Relaxed surfaces of Ca2SSe (P63/mmc)

Miller indices refer to the conventional cell with roughly a = 4.0 Å, c = 13.8 Å. A slab's termination, or an adsorbate's site, needn't be the most stable one. Unless it was free, the lattice is the bulk crystal's, which may come from another functional.

A (10-10) slab (12 Ca, 6 S and 6 Se atoms), relaxed in r2SCAN+rVV10 with the first 8 atoms held:
24
Lattice="4.0641 0 0 0 13.6594 0 0 0 26.7522" pbc="T T F"
Se 2.032 3.415 12.203
Ca 2.032 8.449 12.203
Ca 2.032 12.04 12.203
S 0 0 13.376
S 0 6.83 13.376
Ca 2.032 1.62 14.549
Ca 2.032 5.21 14.549
Se 2.032 10.245 14.549
Se 2.032 10.245 7.674
Ca 0 8.524 8.745
Ca 0 11.965 8.745
S 2.032 0.024 9.909
S 2.032 6.806 9.909
Ca 0 1.49 11.094
Ca 0 5.339 11.094
Se 0 10.245 11.147
Se 0 3.415 15.605
Ca 0 8.32 15.658
Ca 0 12.169 15.658
S 2.032 6.853 16.843
S 2.032 13.636 16.843
Ca 0 1.694 18.007
Ca 0 5.136 18.007
Se 2.032 3.415 19.078

A (11-28) slab (32 Ca, 16 S and 16 Se atoms), relaxed in r2SCAN+rVV10:
64
Lattice="7.0393 0 0 0 21.2333 0 0 0 24.3049" pbc="T T F"
Se 2.087 6.715 7.491
Se 4.953 17.332 7.491
S 6.985 1.362 7.582
Ca 0.951 3.967 7.65
S 0.054 11.978 7.582
Ca 6.088 14.584 7.65
Ca 1.178 9.42 7.775
Ca 5.861 20.037 7.775
Se 5.761 5.048 8.912
Ca 4.446 7.621 8.949
S 3.436 10.298 8.936
Se 1.278 15.665 8.912
Ca 2.593 18.237 8.949
S 3.603 20.914 8.936
Ca 4.793 2.253 8.959
Ca 2.246 12.869 8.959
Ca 1.249 0.77 10.007
Ca 5.791 11.387 10.007
Se 2.375 3.509 10.112
S 6.911 8.789 10.132
Se 4.664 14.126 10.112
S 0.128 19.406 10.132
Ca 1.103 6.243 10.223
Ca 5.937 16.86 10.223
S 3.471 7.207 11.514
Ca 2.282 9.82 11.468
S 3.568 17.823 11.514
Ca 4.757 20.437 11.468
Se 5.929 1.903 11.56
Ca 4.732 4.624 11.604
Se 1.11 12.52 11.56
Ca 2.307 15.241 11.604
Se 2.41 0.387 12.745
Ca 5.827 8.283 12.701
Se 4.63 11.004 12.745
Ca 1.212 18.9 12.701
Ca 1.238 3.086 12.837
S 0.048 5.7 12.791
Ca 5.802 13.703 12.837
S 6.991 16.317 12.791
Ca 2.417 6.664 14.082
Ca 4.622 17.28 14.082
S 3.648 4.118 14.173
Se 1.145 9.398 14.193
S 3.391 14.735 14.173
Se 5.895 20.014 14.193
Ca 4.768 1.52 14.298
Ca 2.271 12.137 14.298
Ca 1.273 0.037 15.346
Ca 5.766 10.654 15.346
S 0.084 2.609 15.368
Ca 6.113 5.286 15.356
Se 4.798 7.858 15.393
S 6.956 13.226 15.368
Ca 0.927 15.903 15.356
Se 2.241 18.475 15.393
Ca 2.342 3.487 16.53
Ca 4.698 14.103 16.53
S 3.465 0.928 16.723
Ca 2.569 8.94 16.655
S 3.574 11.545 16.723
Ca 4.471 19.556 16.655
Se 1.433 6.192 16.814
Se 5.606 16.808 16.814

A (10-13) slab (32 Ca, 16 S and 16 Se atoms), relaxed in r2SCAN+rVV10 with the first 22 atoms held:
64
Lattice="8.1283 0 0 2.0321 17.2647 0 0 0 26.1586" pbc="T T F"
Se 2.032 3.083 11.053
Se 6.096 3.083 11.053
Ca 4.064 9.218 11.348
Ca 8.128 9.218 11.348
S 4.064 6.502 12.213
S 8.128 6.502 12.213
Ca 4.064 3.785 13.079
Ca 8.128 3.785 13.079
Se 2.032 9.921 13.374
Se 6.096 9.921 13.374
Ca 4.064 12.059 13.543
Ca 8.128 12.059 13.543
S 2.032 14.058 13.606
S 6.096 14.058 13.606
Ca 4.064 16.057 13.668
Ca 8.128 16.057 13.668
Se 4.064 0.93 13.838
Se 8.128 0.93 13.838
Ca 2.032 7.066 14.132
Ca 6.096 7.066 14.132
S 2.032 4.349 14.998
S 6.096 4.349 14.998
Ca 8.129 7.793 7.822
Se 2.03 14.175 7.848
Se 6.097 14.176 7.85
S 8.128 1.013 8.04
Ca 4.059 16.218 8.024
Ca 8.132 16.22 8.024
S 4.063 0.963 8.051
Ca 2.086 2.961 8.158
Ca 6.041 2.961 8.159
Se 4.063 5.077 8.208
Se 8.127 5.127 8.218
Ca 2.037 11.545 8.788
Ca 6.091 11.545 8.788
S 1.963 8.8 9.327
S 6.167 8.8 9.327
Ca 2.119 5.894 10.2
Ca 6.008 5.895 10.2
Se 4.064 12.085 10.641
Se 8.128 12.108 10.641
Ca 2.029 14.32 10.768
Ca 6.1 14.323 10.765
Ca 4.064 0.945 10.894
Ca 8.129 0.958 10.866
S 4.06 16.218 10.861
S 8.133 16.223 10.861
Ca 1.909 1.635 16.015
Ca 6.219 1.635 16.015
Se 8.128 7.756 16.242
Se 4.065 7.691 16.274
Ca 2.035 9.889 16.269
Ca 6.093 9.884 16.271
Ca 6.098 13.801 16.333
S 4.056 11.846 16.383
S 8.137 11.848 16.382
Ca 2.031 13.879 16.417
Ca 4.064 4.814 16.748
Se 4.092 15.87 16.749
Se 8.101 15.871 16.749
Ca 8.128 4.901 16.759
S 4.064 2.298 17.679
S 8.128 2.502 17.704
Ca 6.096 17.046 18.255

A (21-30) slab (32 Ca, 16 S and 16 Se atoms), relaxed in r2SCAN+rVV10:
64
Lattice="10.7527 0 0 0 13.6594 0 0 0 26.1058" pbc="T T F"
Se 2.584 10.245 7.516
Ca 4.62 8.366 8.206
Ca 4.62 12.123 8.206
S 6.832 0.054 8.502
S 6.832 6.775 8.502
Se 9.402 10.245 8.871
Ca 9.033 1.561 9.022
Ca 9.033 5.269 9.022
Se 0.433 3.415 9.065
Ca 0.911 8.57 9.324
Ca 0.911 11.919 9.324
S 3.076 6.877 9.821
S 3.076 13.612 9.821
Se 5.449 10.245 10.222
Ca 5.353 1.46 10.298
Ca 5.353 5.37 10.298
Ca 7.776 8.497 10.529
Ca 7.776 11.992 10.529
Se 7.508 3.415 10.564
S 10.005 6.851 11.022
S 10.005 13.638 11.022
Ca 1.467 1.662 11.33
Ca 1.467 5.168 11.33
Se 1.61 10.245 11.608
Se 3.782 3.415 11.8
Ca 3.882 8.445 12.023
Ca 3.882 12.044 12.023
S 6.194 6.883 12.456
S 6.194 13.606 12.456
Ca 8.446 1.6 12.85
Ca 8.446 5.23 12.85
Se 8.486 10.245 12.898
Se 10.715 3.415 13.208
Ca 0.002 8.43 13.256
Ca 0.002 12.06 13.256
S 2.255 0.054 13.65
S 2.255 6.776 13.65
Ca 4.566 1.615 14.083
Ca 4.566 5.215 14.083
Se 4.666 10.245 14.306
Se 6.839 3.415 14.498
Ca 6.981 8.492 14.776
Ca 6.981 11.997 14.776
S 9.196 0.021 15.083
S 9.196 6.808 15.083
Se 0.94 10.245 15.542
Ca 0.672 1.667 15.577
Ca 0.672 5.162 15.577
Ca 3.095 8.289 15.808
Ca 3.095 12.2 15.808
Se 3 3.415 15.884
S 5.373 0.047 16.285
S 5.373 6.782 16.285
Ca 7.537 1.741 16.782
Ca 7.537 5.089 16.782
Se 8.015 10.245 17.041
Ca 10.168 8.39 17.084
Ca 10.168 12.099 17.084
Se 9.799 3.415 17.234
S 1.616 6.884 17.604
S 1.616 13.605 17.604
Ca 3.828 1.536 17.9
Ca 3.828 5.294 17.9
Se 5.865 3.415 18.59
